Relaxed surfaces of Al7Ru8Ta2Si (Amm2)

Miller indices refer to the conventional cell with roughly a = 4.3 Å, b = 4.3 Å, c = 26.5 Å. A slab's termination, or an adsorbate's site, needn't be the most stable one. Unless it was free, the lattice is the bulk crystal's, which may come from another functional.

A (001) slab (7 Al, 8 Ru, 1 Si and 2 Ta atoms), relaxed in r2SCAN with the first 6 atoms held:
18
Lattice="4.3362 0 0 0 4.3414 0 0 0 26.6317" pbc="T T F"
Ru 2.168 0 11.823
Ru 0 2.171 11.824
Al 0 0 13.331
Al 2.168 2.171 13.33
Ru 2.168 0 14.8
Ru 0 2.171 14.804
Al 0 0 7.483
Si 2.168 2.171 7.552
Ru 2.168 0 8.69
Ru 0 2.171 8.69
Al 0 0 10.374
Ta 2.168 2.171 10.377
Al 0 0 16.296
Ta 2.168 2.171 16.278
Ru 2.168 0 17.925
Ru 0 2.171 17.927
Al 0 0 19.13
Al 2.168 2.171 19.166

A (001) slab with H added as an adsorbate (14 Al, 1 H, 16 Ru, 2 Si and 4 Ta atoms), relaxed in r2SCAN with the first 24 atoms held:
37
Lattice="4.3362 4.3414 0 -4.3362 4.3414 0 0 0 26.6317" pbc="T T F"
Al -2.168 2.171 6.216
Al 2.168 2.171 6.216
Al 0 0 6.251
Al 0 4.341 6.251
Ru 0 2.171 7.455
Ru -2.168 4.341 7.457
Ru 2.168 4.341 7.457
Ru 0 6.512 7.455
Al 0 0 9.085
Ta -2.168 2.171 9.104
Ta 2.168 2.171 9.104
Al 0 4.341 9.085
Ru 0 2.171 10.578
Ru -2.168 4.341 10.582
Ru 2.168 4.341 10.582
Ru 0 6.512 10.578
Al 0 0 12.051
Al -2.168 2.171 12.051
Al 2.168 2.171 12.051
Al 0 4.341 12.051
Ru 0 2.171 13.557
Ru -2.168 4.341 13.559
Ru 2.168 4.341 13.559
Ru 0 6.512 13.557
Al 0 0 15.023
Ta -2.168 2.171 14.976
Ta 2.168 2.171 15.013
Al 0 4.342 15.023
Ru 0.014 2.171 16.704
Ru 2.168 4.327 16.703
Ru -2.168 4.356 16.704
Ru -0.014 6.512 16.704
Si -2.168 2.171 17.745
Al 0 0 17.899
Al 0 4.341 17.899
Si 2.168 2.171 17.986
H 2.168 2.171 19.477

A (001) slab with H added as an adsorbate (14 Al, 1 H, 16 Ru, 2 Si and 4 Ta atoms), relaxed in r2SCAN with the first 24 atoms held:
37
Lattice="4.3362 4.3414 0 -4.3362 4.3414 0 0 0 26.6317" pbc="T T F"
Al -2.168 2.171 6.216
Al 2.168 2.171 6.216
Al 0 0 6.251
Al 0 4.341 6.251
Ru 0 2.171 7.455
Ru -2.168 4.341 7.457
Ru 2.168 4.341 7.457
Ru 0 6.512 7.455
Al 0 0 9.085
Ta -2.168 2.171 9.104
Ta 2.168 2.171 9.104
Al 0 4.341 9.085
Ru 0 2.171 10.578
Ru -2.168 4.341 10.582
Ru 2.168 4.341 10.582
Ru 0 6.512 10.578
Al 0 0 12.051
Al -2.168 2.171 12.051
Al 2.168 2.171 12.051
Al 0 4.341 12.051
Ru 0 2.171 13.557
Ru -2.168 4.341 13.559
Ru 2.168 4.341 13.559
Ru 0 6.512 13.557
Ta -2.168 2.171 14.998
Ta 2.168 2.171 14.998
Al 0 4.341 15.025
Al 0 0 15.051
Ru 0 2.16 16.693
Ru -2.179 4.341 16.693
Ru 2.179 4.341 16.693
Ru 0 6.523 16.693
Si -2.168 2.171 17.785
Si 2.168 2.171 17.785
Al 0 4.341 17.886
Al 0.001 0 18.2
H 0 0 19.783

A (001) slab with CO added as an adsorbate (14 Al, 1 C, 1 O, 16 Ru, 2 Si and 4 Ta atoms), relaxed in r2SCAN with the first 24 atoms held:
38
Lattice="4.3362 4.3414 0 -4.3362 4.3414 0 0 0 26.6317" pbc="T T F"
Al -2.168 2.171 6.216
Al 2.168 2.171 6.216
Al 0 0 6.251
Al 0 4.341 6.251
Ru 0 2.171 7.455
Ru -2.168 4.341 7.457
Ru 2.168 4.341 7.457
Ru 0 6.512 7.455
Al 0 0 9.085
Ta -2.168 2.171 9.104
Ta 2.168 2.171 9.104
Al 0 4.341 9.085
Ru 0 2.171 10.578
Ru -2.168 4.341 10.582
Ru 2.168 4.341 10.582
Ru 0 6.512 10.578
Al 0 0 12.051
Al -2.168 2.171 12.051
Al 2.168 2.171 12.051
Al 0 4.341 12.051
Ru 0 2.171 13.557
Ru -2.168 4.341 13.559
Ru 2.168 4.341 13.559
Ru 0 6.512 13.557
Ta 2.174 2.18 15.02
Ta 2.162 6.504 14.974
Al 0.009 4.345 15.077
Al 4.328 4.342 15.079
Ru -2.164 4.372 16.585
Ru -0.032 2.173 16.675
Ru 0.025 6.529 16.73
Ru 2.166 4.296 16.789
Si 2.176 6.492 17.699
Si 2.13 2.177 17.903
Al -0.095 4.315 18.107
Al -4.149 4.377 18.148
C -2.324 4.927 18.898
O -1.229 4.415 19.52

A (001) slab with CO added as an adsorbate (14 Al, 1 C, 1 O, 16 Ru, 2 Si and 4 Ta atoms), relaxed in r2SCAN with the first 24 atoms held:
38
Lattice="4.3362 4.3414 0 -4.3362 4.3414 0 0 0 26.6317" pbc="T T F"
Al -2.168 2.171 6.216
Al 2.168 2.171 6.216
Al 0 0 6.251
Al 0 4.341 6.251
Ru 0 2.171 7.455
Ru -2.168 4.341 7.457
Ru 2.168 4.341 7.457
Ru 0 6.512 7.455
Al 0 0 9.085
Ta -2.168 2.171 9.104
Ta 2.168 2.171 9.104
Al 0 4.341 9.085
Ru 0 2.171 10.578
Ru -2.168 4.341 10.582
Ru 2.168 4.341 10.582
Ru 0 6.512 10.578
Al 0 0 12.051
Al -2.168 2.171 12.051
Al 2.168 2.171 12.051
Al 0 4.341 12.051
Ru 0 2.171 13.557
Ru -2.168 4.341 13.559
Ru 2.168 4.341 13.559
Ru 0 6.512 13.557
Ta 2.171 2.183 14.997
Al 0.005 4.346 14.99
Al 4.335 4.341 15.013
Ta 2.161 6.496 14.987
Ru -0.004 2.174 16.702
Ru -2.174 4.351 16.652
Ru 0.011 6.52 16.678
Ru 2.238 4.292 16.766
Si -2.189 2.212 17.791
Al -0.001 4.355 17.836
Si -2.288 6.312 17.931
Al -4.15 4.476 18.08
C 2.765 3.482 18.627
O 3.56 3.954 19.543

A (001) slab with CO added as an adsorbate (14 Al, 1 C, 1 O, 16 Ru, 2 Si and 4 Ta atoms), relaxed in r2SCAN with the first 24 atoms held:
38
Lattice="4.3362 4.3414 0 -4.3362 4.3414 0 0 0 26.6317" pbc="T T F"
Al -2.168 2.171 6.216
Al 2.168 2.171 6.216
Al 0 0 6.251
Al 0 4.341 6.251
Ru 0 2.171 7.455
Ru -2.168 4.341 7.457
Ru 2.168 4.341 7.457
Ru 0 6.512 7.455
Al 0 0 9.085
Ta -2.168 2.171 9.104
Ta 2.168 2.171 9.104
Al 0 4.341 9.085
Ru 0 2.171 10.578
Ru -2.168 4.341 10.582
Ru 2.168 4.341 10.582
Ru 0 6.512 10.578
Al 0 0 12.051
Al -2.168 2.171 12.051
Al 2.168 2.171 12.051
Al 0 4.341 12.051
Ru 0 2.171 13.557
Ru -2.168 4.341 13.559
Ru 2.168 4.341 13.559
Ru 0 6.512 13.557
Al 0 0 15.017
Ta -2.168 2.171 14.996
Ta 2.168 2.171 14.996
Al 0 4.341 15.008
Ru 0 2.159 16.694
Ru -2.18 4.341 16.693
Ru 2.18 4.341 16.694
Ru 0 6.524 16.693
Si -2.168 2.171 17.815
Si 2.168 2.17 17.815
Al 0 4.341 17.88
Al 0 0 17.978
C -4.323 4.331 19.984
O -4.314 4.324 21.122

A (001) slab (14 Al, 16 Ru, 2 Si and 4 Ta atoms), relaxed in HSE06+D4 with the first 24 atoms held:
36
Lattice="4.3362 4.3414 0 -4.3362 4.3414 0 0 0 26.6317" pbc="T T F"
Al -2.168 2.171 6.216
Al 2.168 2.171 6.216
Al 0 0 6.251
Al 0 4.341 6.251
Ru 0 2.171 7.455
Ru -2.168 4.341 7.457
Ru 2.168 4.341 7.457
Ru 0 6.512 7.455
Al 0 0 9.085
Ta -2.168 2.171 9.104
Ta 2.168 2.171 9.104
Al 0 4.341 9.085
Ru 0 2.171 10.578
Ru -2.168 4.341 10.582
Ru 2.168 4.341 10.582
Ru 0 6.512 10.578
Al 0 0 12.051
Al -2.168 2.171 12.051
Al 2.168 2.171 12.051
Al 0 4.341 12.051
Ru 0 2.171 13.557
Ru -2.168 4.341 13.559
Ru 2.168 4.341 13.559
Ru 0 6.512 13.557
Al 0 0 14.951
Ta -2.168 2.171 14.955
Ta 2.168 2.171 14.955
Al 0 4.341 14.951
Ru 0 2.171 16.643
Ru -2.168 4.341 16.643
Ru 2.168 4.341 16.643
Ru 0 6.512 16.643
Si -2.168 2.171 17.741
Si 2.168 2.171 17.741
Al 0 0 17.826
Al 0 4.341 17.826

A (001) slab with H added as an adsorbate (14 Al, 1 H, 16 Ru, 2 Si and 4 Ta atoms), relaxed in HSE06+D4 with the first 24 atoms held:
37
Lattice="4.3362 4.3414 0 -4.3362 4.3414 0 0 0 26.6317" pbc="T T F"
Al -2.168 2.171 6.216
Al 2.168 2.171 6.216
Al 0 0 6.251
Al 0 4.341 6.251
Ru 0 2.171 7.455
Ru -2.168 4.341 7.457
Ru 2.168 4.341 7.457
Ru 0 6.512 7.455
Al 0 0 9.085
Ta -2.168 2.171 9.104
Ta 2.168 2.171 9.104
Al 0 4.341 9.085
Ru 0 2.171 10.578
Ru -2.168 4.341 10.582
Ru 2.168 4.341 10.582
Ru 0 6.512 10.578
Al 0 0 12.051
Al -2.168 2.171 12.051
Al 2.168 2.171 12.051
Al 0 4.341 12.051
Ru 0 2.171 13.557
Ru -2.168 4.341 13.559
Ru 2.168 4.341 13.559
Ru 0 6.512 13.557
Ta -2.168 2.171 14.931
Al 0 0 14.973
Ta 2.168 2.171 14.977
Al 0 4.342 14.973
Ru 0.01 2.171 16.659
Ru 2.168 4.331 16.658
Ru -2.168 4.352 16.658
Ru -0.01 6.512 16.659
Si -2.168 2.171 17.66
Al 0 0 17.831
Al 0 4.341 17.831
Si 2.168 2.171 17.919
H 2.168 2.171 19.408

A (001) slab with CO added as an adsorbate (14 Al, 1 C, 1 O, 16 Ru, 2 Si and 4 Ta atoms), relaxed in HSE06+D4 with the first 24 atoms held:
38
Lattice="4.3362 4.3414 0 -4.3362 4.3414 0 0 0 26.6317" pbc="T T F"
Al -2.168 2.171 6.216
Al 2.168 2.171 6.216
Al 0 0 6.251
Al 0 4.341 6.251
Ru 0 2.171 7.455
Ru -2.168 4.341 7.457
Ru 2.168 4.341 7.457
Ru 0 6.512 7.455
Al 0 0 9.085
Ta -2.168 2.171 9.104
Ta 2.168 2.171 9.104
Al 0 4.341 9.085
Ru 0 2.171 10.578
Ru -2.168 4.341 10.582
Ru 2.168 4.341 10.582
Ru 0 6.512 10.578
Al 0 0 12.051
Al -2.168 2.171 12.051
Al 2.168 2.171 12.051
Al 0 4.341 12.051
Ru 0 2.171 13.557
Ru -2.168 4.341 13.559
Ru 2.168 4.341 13.559
Ru 0 6.512 13.557
Ta 2.162 6.506 14.935
Ta 2.174 2.179 14.984
Al 0.003 4.344 15.029
Al 4.331 4.342 15.032
Ru -2.165 4.37 16.531
Ru -0.036 2.174 16.613
Ru 2.163 4.297 16.732
Ru 0.028 6.529 16.673
Si 2.18 6.493 17.631
Si 2.131 2.164 17.822
Al -0.098 4.31 18.031
Al -4.158 4.38 18.068
C -2.326 4.909 18.791
O -1.246 4.382 19.423
